Relaxed structures: P-3m1 MgCl2(0001) on Pnma GeS(100)

7 cells of MgCl2(0001) on 5 of GeS(100), with [11-20] along [010]; the film is strained by +4.3% and −3.9% in the plane and +0.1% along its normal. The learned potential PET-MAD placed the film on the substrate, for up to three pairs of terminations. DFT then relaxed up to 6 Å on each side of the interface, with the rest of the substrate held and the rest of the film rigid, and the same atoms of each slab alone.

The interface (56 Cl, 50 Ge, 28 Mg and 50 S atoms), relaxed in r2SCAN+rVV10:
184
Lattice="3.6021 0 0 0 22.0465 0 0 0 60.48" pbc="T T F"
Ge 2.701 2.646 6.529
Ge 2.701 7.055 6.529
Ge 2.701 11.465 6.529
Ge 2.701 15.874 6.529
Ge 2.701 20.283 6.529
S 0.903 4.247 6.839
S 0.903 8.656 6.839
S 0.903 13.065 6.839
S 0.903 17.475 6.839
S 0.903 21.884 6.839
S 2.705 2.056 8.87
S 2.705 6.465 8.87
S 2.705 10.875 8.87
S 2.705 15.284 8.87
S 2.705 19.693 8.87
Ge 0.904 0.457 9.172
Ge 0.904 4.867 9.172
Ge 0.904 9.276 9.172
Ge 0.904 13.685 9.172
Ge 0.904 18.095 9.172
Ge 2.702 3.83 11.893
Ge 2.702 8.239 11.893
Ge 2.702 12.649 11.893
Ge 2.702 17.058 11.893
Ge 2.702 21.468 11.893
S 0.9 2.235 12.189
S 0.9 6.644 12.189
S 0.9 11.054 12.189
S 0.9 15.463 12.189
S 0.9 19.872 12.189
S 2.702 0.03 14.259
S 2.702 4.44 14.259
S 2.702 8.849 14.259
S 2.702 13.258 14.259
S 2.702 17.668 14.259
Ge 0.9 1.626 14.554
Ge 0.9 6.035 14.554
Ge 0.9 10.444 14.554
Ge 0.9 14.854 14.554
Ge 0.9 19.263 14.554
Ge 2.702 2.784 17.153
Ge 2.702 7.193 17.153
Ge 2.702 11.602 17.153
Ge 2.702 16.012 17.153
Ge 2.702 20.421 17.153
S 0.9 4.379 17.448
S 0.9 8.788 17.448
S 0.9 13.198 17.448
S 0.9 17.607 17.448
S 0.9 22.016 17.448
S 2.702 2.174 19.518
S 2.702 6.584 19.518
S 2.702 10.993 19.518
S 2.702 15.402 19.518
S 2.702 19.811 19.518
Ge 0.9 0.579 19.813
Ge 0.9 4.988 19.813
Ge 0.9 9.398 19.813
Ge 0.9 13.807 19.813
Ge 0.9 18.216 19.813
Ge 2.702 3.83 22.412
Ge 2.702 8.239 22.412
Ge 2.702 12.649 22.412
Ge 2.702 17.058 22.412
Ge 2.702 21.468 22.412
S 0.9 2.235 22.708
S 0.9 6.644 22.708
S 0.9 11.054 22.708
S 0.9 15.463 22.708
S 0.9 19.872 22.708
S 2.702 0.03 24.777
S 2.702 4.44 24.777
S 2.702 8.849 24.777
S 2.702 13.258 24.777
S 2.702 17.668 24.777
Ge 0.9 1.626 25.073
Ge 0.9 6.035 25.073
Ge 0.9 10.444 25.073
Ge 0.9 14.854 25.073
Ge 0.9 19.263 25.073
Ge 2.717 2.712 27.727
Ge 2.691 11.535 27.716
Ge 2.708 7.099 27.761
Ge 2.699 15.922 27.814
Ge 2.707 20.323 27.806
S 0.917 4.316 28.003
S 0.903 8.705 28.018
S 0.891 13.135 28.011
S 0.899 17.526 28.091
S 0.907 21.93 28.059
S 2.718 2.119 30.077
S 2.721 6.494 30.113
S 2.687 10.915 30.059
S 2.696 15.282 30.155
S 2.702 19.735 30.163
Ge 0.926 4.88 30.35
Ge 0.885 9.318 30.343
Ge 0.916 0.522 30.38
Ge 0.894 13.663 30.367
Ge 0.9 18.126 30.425
Cl 2.118 1.9 33.724
Cl 3.178 11.339 33.716
Cl 1.108 14.512 33.74
Cl 2.649 17.641 33.738
Cl 0.587 20.776 33.717
Cl 0.047 5.058 33.771
Cl 1.632 8.178 33.755
Mg 0.245 2.949 35.109
Mg 1.79 6.106 35.149
Mg 3.359 9.251 35.109
Mg 1.301 12.401 35.087
Mg 2.837 15.559 35.117
Mg 0.774 18.702 35.108
Mg 2.312 21.842 35.082
Cl 0.436 0.851 36.46
Cl 1.973 3.997 36.491
Cl 3.531 7.168 36.508
Cl 1.486 10.318 36.472
Cl 3.027 13.456 36.465
Cl 0.964 16.614 36.486
Cl 2.502 19.763 36.473
Cl 2.278 1.955 39.565
Cl 0.22 5.104 39.565
Cl 1.763 8.254 39.565
Cl 3.307 11.403 39.565
Cl 1.249 14.553 39.565
Cl 2.792 17.702 39.565
Cl 0.734 20.852 39.565
Mg 0.402 3.01 40.931
Mg 1.945 6.16 40.931
Mg 3.489 9.309 40.931
Mg 1.431 12.459 40.931
Mg 2.975 15.608 40.931
Mg 0.916 18.758 40.931
Mg 2.46 21.907 40.931
Cl 0.583 0.917 42.297
Cl 2.127 4.067 42.297
Cl 0.068 7.216 42.297
Cl 1.612 10.366 42.297
Cl 3.156 13.515 42.297
Cl 1.097 16.665 42.297
Cl 2.641 19.814 42.297
Cl 2.278 1.955 45.417
Cl 0.22 5.104 45.417
Cl 1.763 8.254 45.417
Cl 3.307 11.403 45.417
Cl 1.249 14.553 45.417
Cl 2.792 17.702 45.417
Cl 0.734 20.852 45.417
Mg 0.402 3.01 46.784
Mg 1.945 6.16 46.784
Mg 3.489 9.309 46.784
Mg 1.431 12.459 46.784
Mg 2.975 15.608 46.784
Mg 0.916 18.758 46.784
Mg 2.46 21.907 46.784
Cl 0.583 0.917 48.149
Cl 2.127 4.067 48.149
Cl 0.068 7.216 48.149
Cl 1.612 10.366 48.149
Cl 3.156 13.515 48.149
Cl 1.097 16.665 48.149
Cl 2.641 19.814 48.149
Cl 2.391 1.99 51.222
Cl 0.333 5.139 51.222
Cl 1.877 8.289 51.222
Cl 3.421 11.438 51.222
Cl 1.362 14.588 51.222
Cl 2.906 17.737 51.222
Cl 0.848 20.887 51.222
Mg 0.519 3.046 52.586
Mg 2.062 6.196 52.586
Mg 0.004 9.345 52.586
Mg 1.548 12.495 52.586
Mg 3.092 15.644 52.586
Mg 1.033 18.794 52.586
Mg 2.577 21.943 52.586
Cl 0.706 0.956 53.958
Cl 2.249 4.105 53.958
Cl 0.191 7.255 53.958
Cl 1.735 10.404 53.958
Cl 3.279 13.554 53.958
Cl 1.22 16.703 53.958
Cl 2.764 19.853 53.958

The strained slab of P-3m1 MgCl2(0001) alone (56 Cl and 28 Mg atoms), relaxed in r2SCAN+rVV10:
84
Lattice="3.6021 0 0 0 22.0465 0 0 0 33.6" pbc="T T F"
Cl 2.143 1.904 6.694
Cl 0.08 5.057 6.695
Cl 1.627 8.205 6.695
Cl 3.17 11.355 6.695
Cl 1.113 14.505 6.695
Cl 2.657 17.654 6.694
Cl 0.599 20.803 6.695
Mg 0.267 2.966 8.068
Mg 1.809 6.117 8.07
Mg 3.354 9.267 8.07
Mg 1.296 12.416 8.07
Mg 2.841 15.566 8.07
Mg 0.782 18.715 8.07
Mg 2.328 21.864 8.07
Cl 0.458 0.873 9.434
Cl 2 4.022 9.434
Cl 3.542 7.172 9.436
Cl 1.485 10.322 9.436
Cl 3.029 13.472 9.435
Cl 0.972 16.621 9.436
Cl 2.516 19.77 9.435
Cl 2.289 1.955 12.513
Cl 0.23 5.105 12.513
Cl 1.774 8.254 12.513
Cl 3.318 11.404 12.513
Cl 1.26 14.553 12.513
Cl 2.803 17.703 12.513
Cl 0.745 20.852 12.513
Mg 0.412 3.011 13.879
Mg 1.956 6.16 13.879
Mg 3.5 9.31 13.879
Mg 1.442 12.459 13.879
Mg 2.985 15.609 13.879
Mg 0.927 18.758 13.879
Mg 2.471 21.908 13.879
Cl 0.594 0.918 15.245
Cl 2.137 4.067 15.245
Cl 0.079 7.217 15.245
Cl 1.623 10.366 15.245
Cl 3.167 13.516 15.245
Cl 1.108 16.665 15.245
Cl 2.652 19.815 15.245
Cl 2.289 1.955 18.365
Cl 0.23 5.105 18.365
Cl 1.774 8.254 18.365
Cl 3.318 11.404 18.365
Cl 1.26 14.553 18.365
Cl 2.803 17.703 18.365
Cl 0.745 20.852 18.365
Mg 0.412 3.011 19.731
Mg 1.956 6.16 19.731
Mg 3.5 9.31 19.731
Mg 1.442 12.459 19.731
Mg 2.985 15.609 19.731
Mg 0.927 18.758 19.731
Mg 2.471 21.908 19.731
Cl 0.594 0.918 21.096
Cl 2.137 4.067 21.096
Cl 0.079 7.217 21.096
Cl 1.623 10.366 21.096
Cl 3.167 13.516 21.096
Cl 1.108 16.665 21.096
Cl 2.652 19.815 21.096
Cl 2.402 1.99 24.169
Cl 0.344 5.14 24.169
Cl 1.887 8.289 24.169
Cl 3.431 11.439 24.169
Cl 1.373 14.588 24.169
Cl 2.917 17.738 24.169
Cl 0.858 20.887 24.169
Mg 0.529 3.046 25.534
Mg 2.073 6.196 25.534
Mg 0.015 9.345 25.534
Mg 1.559 12.495 25.534
Mg 3.102 15.644 25.534
Mg 1.044 18.794 25.534
Mg 2.588 21.943 25.534
Cl 0.716 0.956 26.906
Cl 2.26 4.106 26.906
Cl 0.202 7.255 26.906
Cl 1.746 10.405 26.906
Cl 3.289 13.554 26.906
Cl 1.231 16.704 26.906
Cl 2.775 19.853 26.906
